Relaxed structures from a DFT study of these cases:
- an O vacancy with added H near the interface of amorphous HfO2 on amorphous In3GaZn2O8
- an O vacancy near the interface of amorphous HfO2 on amorphous In3GaZn2O8

They can include metastable forms and reference structures, such as a clean host or a free molecule. Learned potentials proposed many of the starting structures, and made any amorphous part.

A periodic cell (Ga10HHf40In30O159Zn20, charge +2, net moment 1 μB), relaxed in r2SCAN:
260
Lattice="11 0 0 0 11 0 0 0 26.6804" pbc="T T T"
O 4.326 5.745 0.337
In 1.711 9.253 0.265
O 5.063 0.002 0.513
Ga 0.825 4.079 0.748
O 3.459 8.261 0.736
In 9.623 1.825 0.945
O 10.498 5.393 0.911
Zn 5.049 1.871 1.061
O 0.388 7.787 1.135
O 6.987 5.291 1.428
Zn 6.89 7.38 1.423
O 7.403 9.649 1.483
O 8.838 7.334 1.599
In 9.601 9.383 1.786
O 0.561 2.609 1.914
O 0.685 10.22 1.905
In 1.871 0.96 1.966
O 1.927 5.046 1.992
In 4.86 9.5 1.962
In 3.643 6.506 2.122
Zn 7.198 0.413 2.262
In 8.866 5.255 2.331
O 3.555 2.17 2.4
Zn 5.883 4.112 2.433
Ga 0.715 6.447 2.409
O 9.215 0.403 2.468
O 6.393 2.264 2.502
O 9.131 3.197 2.779
O 5.379 7.602 2.773
O 3.122 10.416 2.92
Zn 2.999 3.797 3.293
O 2.095 7.329 3.312
O 4.582 5.012 3.482
O 5.78 10.701 3.557
O 10.5 5.881 3.675
In 1.536 9.25 3.687
Zn 4.249 0.874 3.786
Zn 7.72 2.433 3.931
O 10.256 9.079 3.888
In 10.964 3.401 3.994
O 0.67 1.291 4.255
O 7.89 5.618 4.25
In 9.947 0.124 4.479
In 5.765 6.567 4.665
In 9.23 7.369 4.654
O 1.837 3.912 4.809
O 7.999 0.671 4.919
O 7.277 8.079 4.931
In 6.642 9.934 5.338
O 3.467 1.36 5.44
O 7.029 3.107 5.646
O 9.762 3.587 5.698
O 3.831 6.895 5.681
O 1.851 9.323 5.752
Ga 8.082 4.65 5.859
In 1.515 1.187 6.204
In 2.606 5.247 6.206
O 4.741 9.698 6.327
O 6.319 5.509 6.387
O 10.633 0.058 6.508
O 9.902 7.916 6.547
Ga 3.345 8.459 6.502
Ga 4.234 0.409 6.805
In 7.662 1.453 6.859
Zn 5.494 3.611 6.853
Zn 0.298 9.185 6.928
O 5.579 1.554 7.344
O 7.439 10.396 7.266
O 3.818 4.218 7.508
O 8.81 5.289 7.477
O 1.014 5.507 7.474
In 10.567 3.969 7.686
O 2.761 0.329 7.899
O 0.813 2.24 7.928
Ga 9.183 7.025 7.937
O 8.943 2.228 8.24
Zn 6.402 6.05 8.195
O 2.854 8.092 8.252
In 10.318 0.576 8.561
O 6.343 4.068 8.825
O 7.588 7.537 8.796
O 0.474 9.751 8.831
Zn 1.508 6.712 8.941
In 7.054 9.608 9.128
Zn 5.306 1.22 9.226
Zn 2.149 1.926 9.322
O 10.451 7 9.288
In 2.623 9.777 9.495
In 4.327 4.464 9.551
O 5.045 10.327 9.646
In 8.008 3.392 9.842
O 10.054 4.216 9.811
O 9.042 10.074 9.769
O 4.01 2.432 9.866
O 5.333 6.44 9.858
O 7.064 1.321 10.198
O 2.68 5.679 10.231
Ga 10.538 8.779 10.227
O 10.538 1.188 10.522
O 2.378 0.434 10.722
O 1.358 8.077 10.69
Ga 9.841 5.88 10.783
H 6.54 1.399 11.046
In 7.058 7.064 11.046
In 3.828 7.185 11.133
O 1.702 2.973 11.176
O 8.039 5.235 11.223
O 9.213 7.638 11.327
O 6.746 9.137 11.308
In 8.789 0.454 11.45
In 10.663 3.024 11.604
O 3.588 9.141 11.641
Ga 5.182 10.124 11.612
O 8.577 2.643 11.839
Zn 0.877 0.385 11.887
In 3.565 1.958 11.899
O 4.099 4.104 12.057
In 2.064 4.808 12.104
O 10.823 9.708 12.085
O 5.484 0.954 12.242
O 10.909 5.222 12.182
O 5.483 6.774 12.586
In 1.441 8.35 12.761
Zn 8.061 4.156 12.955
In 9.277 8.695 13.127
O 10.845 1.469 13.157
O 2.67 6.595 13.16
Ga 5.03 5.101 13.262
O 2.626 1.001 13.531
O 5.239 9.961 13.7
O 6.373 3.982 13.797
O 10.823 7.461 13.855
O 1.263 3.911 13.954
Zn 5.909 8.131 13.987
O 7.778 7.805 14.113
Hf 6.186 0.653 14.289
O 9.207 4.595 14.423
Hf 0.007 5.551 14.403
Zn 3.364 10.38 14.352
Hf 1.217 2.024 14.709
O 2.272 8.769 14.657
Zn 9.851 0.708 14.765
O 8.039 0.411 15.039
O 4.343 5.316 14.994
O 4.999 1.991 15.143
Hf 3.154 7.013 15.361
O 0.537 10.941 15.372
Zn 8.299 6.734 15.593
O 4.912 8.027 15.65
O 10.44 2.421 15.659
Hf 5.769 3.939 15.803
O 1.51 5.91 15.841
O 5.905 10.883 16.221
O 2.439 2.376 16.273
O 7.451 2.734 16.254
O 10.002 5.959 16.255
O 3.137 10.716 16.291
Hf 9.223 3.85 16.432
O 6.951 5.452 16.366
Hf 1.377 9.73 16.707
Hf 4.289 1.216 16.957
O 7.613 7.959 17.038
Hf 7.744 0.895 17.233
Hf 5.791 8.973 17.214
O 2.508 7.865 17.267
O 4.661 3.431 17.385
O 10.796 8.308 17.357
O 9.443 10.704 17.546
O 0.102 4.116 17.584
Hf 0.634 6.432 17.668
Hf 1.976 3.341 17.943
O 9.172 2.083 18.203
O 8.578 4.646 18.191
O 5.976 1.321 18.344
Hf 9.028 8.83 18.309
Hf 7.061 6.054 18.354
O 5.292 7.439 18.42
O 4.48 9.975 18.51
O 7.217 10.054 18.503
O 1.268 10.697 18.461
O 3.338 1.918 18.718
O 2.159 5.21 18.715
O 0.851 2.148 19.117
Hf 10.44 0.584 19.2
Hf 10.004 3.691 19.433
O 5.954 4.877 19.365
Hf 3.59 8.19 19.402
Hf 5.237 3.049 19.481
O 10.651 5.889 19.485
O 8.336 7.217 19.475
O 1.467 7.746 19.723
O 9.99 9.539 19.946
Hf 5.897 10.749 20.048
Hf 2.469 0.7 20.125
O 6.808 2.484 20.54
Hf 1.497 5.802 20.647
O 4.5 1.062 20.743
O 9.785 1.957 20.673
O 8.674 4.529 20.712
O 3.6 6.611 20.655
O 2.687 9.734 20.735
O 5.052 9.074 20.895
O 0.593 0.207 20.99
O 0.447 4.01 21.025
O 4.243 3.717 21.142
Hf 9.271 6.364 21.145
Hf 0.673 9.097 21.19
O 7.324 10.678 21.389
O 2.262 1.944 21.734
O 0.079 7.002 21.864
Hf 7.486 3.516 22.032
Hf 0.265 2.155 22.087
O 8.01 7.625 22.092
Hf 4.373 5.517 22.226
O 6.385 5.221 22.396
O 2.233 5.654 22.533
Hf 3.883 9.149 22.602
Hf 4.132 2.171 22.663
Hf 8.182 9.539 22.677
O 1.936 8.582 22.813
O 10.198 9.412 22.78
O 4.174 0.046 23.118
O 8.835 5.361 23.075
O 6.177 2.377 23.265
O 8.912 2.608 23.27
O 4.777 7.384 23.272
O 4.016 4.073 23.628
O 0.578 0.682 23.715
O 0.433 3.264 23.81
Hf 7.242 6.596 23.813
Hf 1.339 6.883 23.837
O 7.25 8.653 24.273
O 8.603 10.921 24.259
Hf 9.722 4.21 24.545
O 3.203 1.849 24.563
Hf 7.515 1.704 24.681
Hf 10.496 10.253 24.69
O 6.121 0.194 24.92
O 10.916 5.918 24.899
O 3.723 9.205 24.861
O 5.741 5.807 25.006
O 2.786 6.312 25.056
O 0.571 8.507 25.242
Hf 4.114 0.126 25.262
Hf 1.164 1.901 25.26
O 8.033 3.516 25.475
O 8.393 6.269 25.496
Hf 3.846 4.319 25.603
Hf 4.469 7.388 25.604
Hf 7.263 9.894 26.084
O 10.836 0.566 26.197
O 10.588 3.125 26.194
O 9.273 9.148 26.221
O 2.157 3.509 26.287
Zn 6.751 4.688 26.298
O 5.286 3.155 26.351
Hf 10.018 7.114 26.357
O 2.374 0.314 26.508
O 7.915 0.967 26.645
O 6.025 8.293 26.57

A periodic cell (Ga10HHf40In30O159Zn20, net moment 1 μB), relaxed in r2SCAN:
260
Lattice="11 0 0 0 11 0 0 0 26.6804" pbc="T T T"
O 4.32 5.745 0.32
In 1.711 9.253 0.256
O 5.06 0 0.487
Ga 0.816 4.082 0.744
O 3.462 8.26 0.713
In 9.61 1.832 0.947
O 10.482 5.389 0.893
Zn 5.05 1.867 1.06
O 0.395 7.775 1.113
O 6.985 5.292 1.413
Zn 6.883 7.38 1.407
O 7.392 9.658 1.463
O 8.832 7.336 1.558
In 9.583 9.385 1.783
O 0.545 2.607 1.895
In 4.851 9.502 1.949
O 0.665 10.222 1.871
In 1.857 0.966 1.96
O 1.922 5.047 1.984
In 3.645 6.5 2.117
Zn 7.197 0.404 2.294
In 8.862 5.261 2.33
O 3.547 2.176 2.384
Zn 5.894 4.105 2.429
Ga 0.717 6.451 2.405
O 9.204 0.404 2.468
O 6.398 2.257 2.493
O 9.118 3.199 2.772
O 5.382 7.601 2.75
O 3.108 10.42 2.889
Zn 2.999 3.793 3.311
O 2.095 7.349 3.284
O 4.585 5.005 3.46
O 5.762 10.695 3.541
O 10.495 5.887 3.665
In 1.507 9.265 3.663
Zn 4.233 0.872 3.777
Zn 7.714 2.439 3.946
O 10.236 9.073 3.875
In 10.95 3.402 4.003
O 0.652 1.291 4.25
O 7.882 5.603 4.25
In 9.93 0.116 4.498
In 5.771 6.55 4.66
In 9.234 7.363 4.683
O 1.825 3.925 4.814
O 7.976 0.666 4.931
O 7.274 8.072 4.915
In 6.627 9.923 5.332
O 3.449 1.392 5.419
O 3.825 6.879 5.617
O 7.015 3.102 5.663
O 9.753 3.592 5.711
O 1.832 9.348 5.714
Ga 8.08 4.647 5.877
In 1.487 1.212 6.209
In 2.591 5.252 6.23
O 4.71 9.716 6.274
O 6.327 5.511 6.402
Ga 3.334 8.455 6.412
O 10.613 0.062 6.532
O 9.925 7.913 6.569
Ga 4.215 0.428 6.773
In 7.62 1.436 6.883
Zn 5.489 3.619 6.865
Zn 0.311 9.197 6.933
O 7.357 10.38 7.286
O 5.543 1.554 7.385
O 3.815 4.218 7.516
O 8.826 5.302 7.489
O 1.002 5.504 7.511
In 10.55 3.963 7.719
O 2.736 0.342 7.863
O 0.785 2.232 7.962
Ga 9.225 7.022 7.972
O 2.833 8.088 8.137
O 8.905 2.238 8.249
Zn 6.432 6.052 8.218
In 10.258 0.576 8.589
O 7.619 7.523 8.807
O 6.35 4.08 8.853
O 0.432 9.723 8.856
Zn 1.562 6.705 8.967
In 6.979 9.56 9.142
Zn 5.258 1.147 9.258
Zn 2.135 1.932 9.343
O 10.503 7.042 9.356
In 2.584 9.776 9.399
In 4.346 4.446 9.564
O 8.961 10.087 9.733
O 4.907 10.26 9.716
O 10.022 4.22 9.843
O 4 2.413 9.885
In 7.987 3.347 9.894
O 5.326 6.478 9.852
O 7.018 1.289 10.232
O 2.719 5.596 10.247
Ga 10.356 8.829 10.185
O 10.431 1.159 10.561
O 1.824 8.033 10.622
O 2.38 0.39 10.708
Ga 9.813 5.892 10.821
H 6.497 1.376 11.079
In 7.021 7.035 11.125
In 3.802 7.287 11.053
O 1.663 2.926 11.185
O 8.018 5.222 11.257
O 9.149 7.654 11.328
O 6.65 9.086 11.267
In 8.714 0.378 11.6
In 10.631 3 11.634
Ga 5.15 10.109 11.697
Zn 0.829 0.338 11.807
In 3.539 1.909 11.913
O 8.548 2.632 11.896
O 10.99 9.558 11.871
O 4.077 4.03 12.116
In 2.066 4.774 12.096
O 3.645 9.119 12.136
O 10.918 5.243 12.181
O 5.462 0.935 12.282
O 5.365 6.74 12.586
In 1.48 8.34 12.749
Zn 8.083 4.182 12.991
In 9.199 8.859 13.085
O 10.886 1.415 13.156
Ga 5.008 5.062 13.275
O 2.444 6.504 13.332
O 2.669 0.973 13.576
O 6.392 4 13.826
O 10.757 7.552 13.835
O 5.416 9.965 13.813
O 1.244 3.897 13.953
O 7.765 7.657 13.971
Zn 5.913 8.074 13.996
Hf 6.251 0.679 14.318
Zn 3.431 10.283 14.273
O 9.275 4.628 14.417
Hf 0.067 5.647 14.374
Zn 9.868 0.687 14.75
Hf 1.239 2.015 14.688
O 2.24 8.749 14.733
O 4.343 5.302 15.012
O 8.07 0.464 15.163
O 5.036 2.011 15.169
Hf 3.145 6.986 15.377
O 0.544 10.941 15.393
Zn 8.324 6.746 15.531
O 10.452 2.409 15.654
O 4.907 8.018 15.661
Hf 5.789 3.954 15.827
O 1.524 5.884 15.9
O 10.031 5.998 16.246
O 2.448 2.36 16.275
O 7.481 2.792 16.296
O 3.184 10.702 16.256
O 5.931 10.918 16.262
Hf 9.285 3.876 16.4
O 6.949 5.498 16.358
Hf 1.424 9.733 16.67
Hf 4.294 1.215 16.942
O 7.641 8 16.992
Hf 5.806 8.99 17.191
Hf 7.766 0.926 17.252
O 2.539 7.845 17.32
O 4.636 3.463 17.393
O 10.825 8.328 17.362
O 0.122 4.122 17.587
O 9.463 10.722 17.565
Hf 0.642 6.45 17.681
Hf 2.005 3.35 17.93
O 9.206 2.095 18.224
O 8.61 4.666 18.17
Hf 7.088 6.067 18.33
Hf 9.046 8.848 18.289
O 5.978 1.344 18.355
O 5.328 7.463 18.424
O 4.488 9.982 18.511
O 7.232 10.064 18.512
O 1.306 10.707 18.456
O 3.353 1.924 18.717
O 2.172 5.209 18.736
O 0.877 2.162 19.118
Hf 10.473 0.591 19.19
O 5.981 4.884 19.337
Hf 10.017 3.695 19.422
Hf 3.595 8.19 19.368
Hf 5.244 3.062 19.468
O 10.661 5.89 19.492
O 8.361 7.233 19.455
O 1.464 7.743 19.731
O 10.007 9.544 19.943
Hf 5.912 10.758 20.038
Hf 2.489 0.697 20.109
O 6.819 2.505 20.535
Hf 1.505 5.802 20.645
O 4.514 1.071 20.742
O 9.807 1.956 20.675
O 8.681 4.536 20.698
O 3.613 6.629 20.652
O 2.707 9.727 20.723
O 5.081 9.09 20.901
O 0.619 0.208 20.987
O 0.453 4.016 21.031
O 4.25 3.733 21.131
Hf 9.279 6.37 21.129
Hf 0.684 9.101 21.18
O 7.34 10.704 21.384
O 2.276 1.952 21.721
O 0.08 7.003 21.871
Hf 7.495 3.532 22.025
Hf 0.283 2.161 22.076
O 8.015 7.63 22.074
Hf 4.377 5.528 22.217
O 6.388 5.233 22.381
O 2.242 5.662 22.529
Hf 3.895 9.154 22.583
Hf 4.138 2.179 22.65
Hf 8.193 9.546 22.655
O 1.946 8.586 22.804
O 10.208 9.417 22.77
O 4.167 0.053 23.106
O 8.833 5.363 23.059
O 6.18 2.389 23.251
O 8.916 2.615 23.262
O 4.792 7.389 23.264
O 4.02 4.08 23.617
O 0.585 0.687 23.707
O 0.436 3.27 23.802
Hf 7.241 6.607 23.799
Hf 1.336 6.893 23.826
O 7.257 8.665 24.249
O 8.608 10.929 24.235
Hf 9.723 4.216 24.537
O 3.206 1.862 24.552
Hf 7.519 1.708 24.664
Hf 10.496 10.259 24.682
O 3.732 9.209 24.845
O 6.121 0.199 24.896
O 10.916 5.923 24.887
O 5.743 5.807 24.992
O 2.786 6.317 25.039
Hf 4.111 0.131 25.248
O 0.571 8.513 25.226
Hf 1.159 1.905 25.256
O 8.025 3.525 25.455
O 8.393 6.274 25.471
Hf 3.843 4.317 25.593
Hf 4.468 7.39 25.593
Hf 7.26 9.905 26.069
O 10.828 0.574 26.182
O 10.579 3.126 26.178
O 9.269 9.155 26.201
O 5.28 3.151 26.339
O 2.148 3.519 26.274
Zn 6.744 4.687 26.289
Hf 10.013 7.119 26.348
O 2.368 0.318 26.484
O 6.035 8.289 26.538
O 7.918 0.972 26.616

A periodic cell (Ga10HHf40In30O159Zn20, charge +3), relaxed in HSE06:
260
Lattice="11 0 0 0 11 0 0 0 26.6804" pbc="T T T"
O 4.338 5.792 0.342
In 1.712 9.253 0.271
O 5.048 0.03 0.532
O 3.471 8.3 0.73
Ga 0.829 4.085 0.752
In 9.64 1.829 0.947
O 10.502 5.398 0.912
Zn 5.052 1.887 1.107
O 0.408 7.791 1.125
O 7.022 5.324 1.431
Zn 6.901 7.407 1.426
O 7.421 9.679 1.482
O 8.856 7.367 1.588
In 9.61 9.405 1.784
In 1.901 0.948 1.938
O 0.604 2.597 1.914
O 0.694 10.222 1.902
O 1.938 5.08 1.958
In 4.841 9.536 1.969
In 3.644 6.547 2.113
Zn 7.206 0.425 2.3
In 8.891 5.273 2.337
Zn 5.902 4.147 2.413
Ga 0.725 6.464 2.405
O 9.235 0.416 2.461
O 3.558 2.153 2.452
O 6.434 2.3 2.49
O 9.177 3.217 2.756
O 5.369 7.645 2.76
O 3.103 10.419 2.943
Zn 3.011 3.833 3.242
O 2.102 7.356 3.3
O 4.591 5.055 3.449
O 5.749 10.721 3.561
O 10.486 5.963 3.652
In 1.517 9.256 3.685
Zn 4.192 0.861 3.869
Zn 7.751 2.485 3.918
O 10.252 9.106 3.893
In 0 3.353 3.977
O 7.89 5.641 4.237
O 0.655 1.28 4.313
In 9.927 0.133 4.479
In 5.75 6.602 4.63
In 9.209 7.396 4.619
O 1.834 3.994 4.733
O 7.987 0.701 4.871
O 7.265 8.108 4.879
In 6.61 9.942 5.303
O 3.48 1.271 5.568
O 7.019 3.135 5.638
O 9.772 3.687 5.614
O 3.807 6.937 5.687
Ga 8.065 4.673 5.841
O 1.821 9.374 5.76
In 2.577 5.285 6.149
In 1.532 0.973 6.224
O 6.312 5.565 6.331
O 4.76 9.686 6.405
O 9.879 7.807 6.542
Ga 3.317 8.495 6.518
O 10.597 10.981 6.508
In 7.623 1.454 6.814
Zn 5.458 3.625 6.829
Zn 0.23 9.122 6.927
Ga 4.284 0.388 6.982
O 7.498 10.395 7.167
O 5.599 1.588 7.41
O 0.994 5.461 7.445
O 3.779 4.277 7.459
O 8.761 5.178 7.544
In 10.616 3.892 7.567
O 0.829 2.152 7.889
Ga 9.156 6.929 7.932
O 2.749 0.221 7.975
O 9.045 2.279 8.012
Zn 6.213 6.143 8.114
O 2.733 8.088 8.236
In 10.274 0.586 8.523
O 6.214 4.174 8.737
O 7.551 7.52 8.741
Zn 1.465 6.655 8.919
O 0.349 9.73 8.855
In 7.087 9.588 8.996
Zn 2.178 1.853 9.275
O 10.425 6.987 9.288
Zn 5.533 1.431 9.403
In 8.017 3.586 9.473
In 4.218 4.465 9.505
In 2.457 9.711 9.539
O 5.263 10.469 9.529
O 10.038 4.198 9.766
O 5.234 6.481 9.817
O 8.947 10.109 9.821
O 3.985 2.431 9.865
O 7.293 1.71 10.014
O 2.612 5.667 10.266
Ga 10.444 8.787 10.272
O 10.391 1.194 10.501
O 2.268 0.401 10.741
Ga 9.836 5.878 10.758
O 1.278 8.113 10.766
In 6.977 7.072 10.941
O 1.684 2.972 11.107
O 7.999 5.242 11.065
In 8.5 0.671 11.247
In 3.761 7.15 11.168
O 9.147 7.609 11.297
O 6.747 9.11 11.327
O 3.643 9.146 11.42
Ga 5.201 10.128 11.398
In 10.668 3.027 11.461
Zn 0.707 0.331 11.818
In 3.496 1.908 11.876
O 4.025 4.053 12.098
O 5.407 0.846 12.194
In 2.022 4.742 12.155
O 10.863 5.192 12.158
O 10.691 9.67 12.151
O 8.669 2.626 12.266
O 5.446 6.721 12.548
Zn 7.921 4.377 12.799
In 1.315 8.283 12.828
O 10.913 1.51 13.132
In 9.182 8.607 13.11
O 2.66 6.574 13.158
Ga 4.942 5.08 13.266
O 8.177 10.93 13.317
O 2.654 1.023 13.572
H 9.011 0.198 13.735
O 6.337 3.988 13.736
O 5.156 9.902 13.768
O 10.739 7.382 13.867
Zn 5.868 8.083 13.944
Zn 9.401 2.475 14.033
O 1.198 3.872 13.973
Hf 6.183 0.5 14.127
O 7.727 7.723 14.117
Zn 3.301 10.37 14.343
O 9.16 4.515 14.387
Hf 10.993 5.465 14.424
O 2.262 8.723 14.657
Hf 1.132 1.79 14.767
O 4.386 5.275 15.038
O 5.114 1.823 15.178
Hf 3.165 6.977 15.384
O 0.734 10.946 15.488
Zn 8.304 6.727 15.609
O 10.368 2.474 15.663
Hf 5.848 3.845 15.731
O 4.934 7.975 15.663
O 1.499 5.895 15.852
O 6.706 10.692 15.973
O 7.571 2.516 16.063
O 2.436 2.354 16.302
O 9.984 5.909 16.26
O 3.357 10.633 16.314
O 7.123 5.248 16.388
Hf 9.162 3.898 16.567
Hf 1.475 9.695 16.769
Hf 4.181 1.327 16.955
O 7.644 7.892 17.076
Hf 5.845 8.979 17.174
O 4.773 3.415 17.338
O 2.541 7.815 17.265
Hf 7.753 0.883 17.393
O 10.836 8.31 17.38
O 0.069 4.117 17.617
O 9.442 10.701 17.62
Hf 0.655 6.432 17.687
Hf 1.917 3.358 17.95
O 9.192 2.114 18.246
O 5.929 1.255 18.275
O 8.575 4.627 18.312
Hf 9.053 8.813 18.347
Hf 7.062 6.059 18.378
O 5.362 7.428 18.389
O 4.551 9.899 18.507
O 1.342 10.712 18.486
O 7.236 10.017 18.567
O 3.342 2.008 18.747
O 2.163 5.202 18.707
O 0.856 2.145 19.125
Hf 10.483 0.573 19.232
O 5.949 4.876 19.37
Hf 3.665 8.149 19.439
Hf 5.254 3.047 19.496
Hf 10.04 3.679 19.51
O 10.682 5.893 19.509
O 8.348 7.195 19.501
O 1.533 7.737 19.736
O 10.044 9.519 19.956
Hf 2.501 0.705 20.145
Hf 5.886 10.678 20.076
O 6.846 2.476 20.494
O 3.643 6.546 20.648
O 4.522 1.043 20.722
O 9.83 1.93 20.705
Hf 1.531 5.804 20.667
O 2.731 9.734 20.744
O 8.73 4.512 20.786
O 5.065 9.012 20.911
O 0.639 0.198 20.998
O 0.5 3.999 21.036
O 4.314 3.697 21.18
Hf 9.298 6.364 21.182
Hf 0.72 9.088 21.207
O 7.319 10.651 21.402
O 2.294 1.942 21.744
O 0.119 7.003 21.869
Hf 7.476 3.503 22.032
Hf 0.304 2.145 22.122
O 8.037 7.627 22.106
Hf 4.399 5.512 22.271
O 6.415 5.223 22.414
O 2.262 5.665 22.547
Hf 3.898 9.152 22.639
Hf 4.157 2.164 22.692
Hf 8.212 9.538 22.688
O 1.964 8.58 22.824
O 10.23 9.415 22.783
O 4.213 0.051 23.125
O 8.867 5.392 23.098
O 6.196 2.361 23.259
O 8.91 2.631 23.273
O 4.794 7.388 23.276
O 0.602 0.692 23.721
O 4.038 4.061 23.656
O 0.435 3.265 23.825
Hf 7.271 6.602 23.83
Hf 1.357 6.886 23.859
O 8.632 10.925 24.249
O 7.29 8.656 24.28
O 3.218 1.834 24.575
Hf 9.725 4.226 24.564
Hf 7.547 1.701 24.684
Hf 10.521 10.258 24.697
O 6.144 0.202 24.944
O 10.937 5.925 24.915
O 3.748 9.214 24.851
O 5.755 5.822 25.012
O 2.814 6.322 25.059
O 0.599 8.519 25.241
Hf 4.136 0.128 25.282
Hf 1.18 1.911 25.274
O 8.034 3.518 25.472
O 8.417 6.254 25.503
Hf 3.85 4.355 25.628
Hf 4.496 7.408 25.617
Hf 7.301 9.907 26.092
O 10.858 0.577 26.191
O 10.596 3.128 26.208
O 9.305 9.162 26.22
O 2.163 3.518 26.288
Zn 6.767 4.696 26.309
O 5.266 3.209 26.423
Hf 10.029 7.12 26.374
O 2.383 0.305 26.513
O 7.96 0.972 26.625
O 6.048 8.319 26.563
